Relaxed structures: MnCu3Al6

Films of MnCu3Al6 with (11-20) faces were cut to different thicknesses. Each has the bulk's composition, and bare surfaces. The in-plane lattice was held at the bulk's, and all atoms relaxed.

The (11-20) surface of MnCu3Al6 (P3m1), 4.1 Å film, spin-polarized, relaxed in r2SCAN:
20
Lattice="10.0566 0 0 0 7.1145 0 0 0 15.0417" pbc="T T F"
Mn 0.027 3.558 6.272
Al 5.723 5.887 6.387
Al 0.951 6.028 6.382
Al 3.977 1.171 6.539
Cu 6.447 1.186 6.489
Cu 1.46 1.291 6.525
Cu 5.027 3.477 6.507
Al 2.575 3.583 6.518
Al 8.994 1.155 6.625
Al 7.461 3.493 6.585
Al 8.994 4.713 8.417
Al 2.575 0.026 8.524
Al 3.977 4.728 8.502
Cu 1.46 4.848 8.517
Cu 5.027 7.034 8.535
Al 7.461 7.05 8.456
Cu 6.447 4.743 8.553
Al 5.723 2.33 8.655
Al 0.951 2.471 8.66
Mn 0.027 0.001 8.769

The (11-20) surface of MnCu3Al6 (P3m1), 4.1 Å film, spin-polarized, relaxed in PBEsol:
20
Lattice="10.0252 0 0 0 7.073 0 0 0 15.0417" pbc="T T F"
Mn 0.047 3.531 6.424
Al 0.891 5.939 6.371
Al 5.727 5.862 6.382
Al 3.96 1.141 6.541
Cu 6.423 1.206 6.491
Cu 1.455 1.251 6.529
Cu 5.02 3.447 6.503
Al 2.553 3.541 6.507
Al 7.47 3.513 6.559
Al 8.962 1.22 6.66
Al 8.962 4.756 8.381
Al 2.553 0.004 8.535
Al 3.96 4.677 8.501
Cu 1.455 4.788 8.513
Cu 5.02 6.983 8.539
Al 7.47 7.049 8.482
Cu 6.423 4.743 8.55
Mn 0.047 7.067 8.618
Al 5.727 2.325 8.659
Al 0.891 2.403 8.671

The (11-20) surface of MnCu3Al6 (P3m1), 6.1 Å film, spin-polarized, relaxed in r2SCAN:
30
Lattice="10.0566 0 0 0 7.1145 0 0 0 17.0835" pbc="T T F"
Mn 0.009 3.61 6.275
Al 5.738 5.907 6.324
Al 1.017 5.987 6.334
Al 2.564 3.572 6.446
Cu 1.492 1.249 6.539
Al 3.988 1.188 6.452
Cu 6.45 1.173 6.502
Cu 5.025 3.527 6.515
Al 7.469 3.517 6.499
Al 8.98 1.175 6.573
Al 2.563 0.03 8.542
Al 5.737 2.34 8.542
Al 0.763 2.427 8.542
Al 3.969 4.716 8.542
Al 8.952 4.686 8.542
Cu 1.465 4.791 8.542
Cu 6.446 4.781 8.542
Mn 0.03 7.024 8.542
Cu 5.012 7.025 8.542
Al 7.522 7.086 8.542
Cu 1.492 1.249 10.545
Al 8.98 1.175 10.511
Al 3.988 1.188 10.632
Cu 6.45 1.173 10.581
Cu 5.025 3.527 10.568
Al 7.469 3.517 10.585
Al 2.564 3.572 10.638
Al 1.017 5.987 10.749
Mn 0.009 3.61 10.809
Al 5.738 5.907 10.759

The (11-20) surface of MnCu3Al6 (P3m1), 6.1 Å film, spin-polarized, relaxed in PBEsol:
30
Lattice="10.0252 0 0 0 7.073 0 0 0 17.0835" pbc="T T F"
Al 5.736 5.879 6.324
Al 2.539 3.543 6.441
Mn 0.032 3.58 6.425
Al 0.874 5.929 6.386
Cu 1.491 1.231 6.55
Al 3.981 1.179 6.474
Cu 6.443 1.18 6.513
Cu 5.025 3.505 6.522
Al 7.495 3.519 6.509
Al 8.982 1.213 6.63
Al 2.533 0.019 8.542
Al 5.75 2.331 8.542
Al 0.686 2.366 8.542
Cu 1.469 4.724 8.542
Al 3.959 4.674 8.542
Al 8.936 4.7 8.542
Cu 6.415 4.761 8.542
Mn 0.037 6.98 8.542
Cu 5.008 6.982 8.542
Al 7.534 7.041 8.542
Cu 1.491 1.231 10.534
Al 8.982 1.213 10.454
Al 3.981 1.179 10.609
Cu 6.443 1.18 10.571
Al 2.539 3.543 10.642
Cu 5.025 3.505 10.562
Al 7.495 3.519 10.575
Mn 0.032 3.58 10.658
Al 0.874 5.929 10.698
Al 5.736 5.879 10.76

The (11-20) surface of MnCu3Al6 (P3m1), 8.2 Å film, spin-polarized, relaxed in r2SCAN:
40
Lattice="10.0566 0 0 0 7.1145 0 0 0 19.1252" pbc="T T F"
Mn 0.012 3.614 6.262
Al 5.746 5.912 6.341
Al 1.014 5.969 6.349
Al 4 1.174 6.433
Al 2.558 3.545 6.435
Cu 1.5 1.245 6.514
Cu 6.458 1.175 6.484
Al 8.986 1.205 6.548
Cu 5.026 3.535 6.488
Al 7.468 3.532 6.494
Al 2.547 0.033 8.516
Al 0.73 2.407 8.509
Al 5.743 2.352 8.501
Al 3.986 4.731 8.473
Al 8.976 4.711 8.525
Mn 0.018 7.067 8.485
Al 7.544 7.091 8.498
Cu 1.499 4.768 8.567
Cu 6.462 4.753 8.578
Cu 5.008 7.068 8.561
Cu 6.462 1.196 10.547
Cu 1.499 1.211 10.558
Al 8.976 1.154 10.601
Mn 0.018 3.51 10.64
Cu 5.008 3.511 10.565
Al 7.544 3.533 10.627
Al 2.547 3.59 10.61
Al 5.743 5.909 10.624
Al 0.73 5.964 10.616
Al 3.986 1.174 10.652
Cu 6.458 4.732 12.641
Cu 1.5 4.802 12.611
Al 8.986 4.763 12.577
Cu 5.026 7.092 12.637
Al 7.468 7.089 12.631
Al 4 4.731 12.693
Al 2.558 7.102 12.69
Al 1.014 2.412 12.777
Al 5.746 2.355 12.784
Mn 0.012 0.057 12.863

The (11-20) surface of MnCu3Al6 (P3m1), 8.2 Å film, spin-polarized, relaxed in PBEsol:
40
Lattice="10.0252 0 0 0 7.073 0 0 0 19.1252" pbc="T T F"
Mn 0.033 3.572 6.408
Al 0.9 5.915 6.424
Al 5.751 5.883 6.352
Al 3.98 1.161 6.455
Cu 6.436 1.186 6.493
Al 2.535 3.532 6.454
Cu 5.03 3.507 6.493
Al 7.499 3.535 6.51
Cu 1.487 1.248 6.559
Al 8.974 1.226 6.598
Al 2.519 0.01 8.528
Al 5.747 2.344 8.508
Al 3.98 4.695 8.483
Mn 0.03 7.035 8.487
Al 7.563 7.049 8.517
Al 0.612 2.374 8.563
Cu 1.509 4.709 8.578
Cu 6.443 4.734 8.578
Al 8.977 4.705 8.552
Cu 5.01 7.024 8.564
Cu 1.509 1.172 10.547
Cu 6.443 1.197 10.547
Al 3.98 1.158 10.642
Al 8.977 1.169 10.573
Mn 0.03 3.498 10.639
Al 2.519 3.547 10.597
Cu 5.01 3.487 10.561
Al 7.563 3.513 10.608
Al 0.612 5.91 10.562
Al 5.747 5.88 10.618
Al 8.974 4.762 12.527
Cu 6.436 4.723 12.632
Cu 1.487 4.785 12.566
Cu 5.03 7.044 12.632
Al 7.499 7.072 12.615
Mn 0.033 0.036 12.717
Al 0.9 2.379 12.701
Al 3.98 4.697 12.67
Al 2.535 7.069 12.672
Al 5.751 2.347 12.774
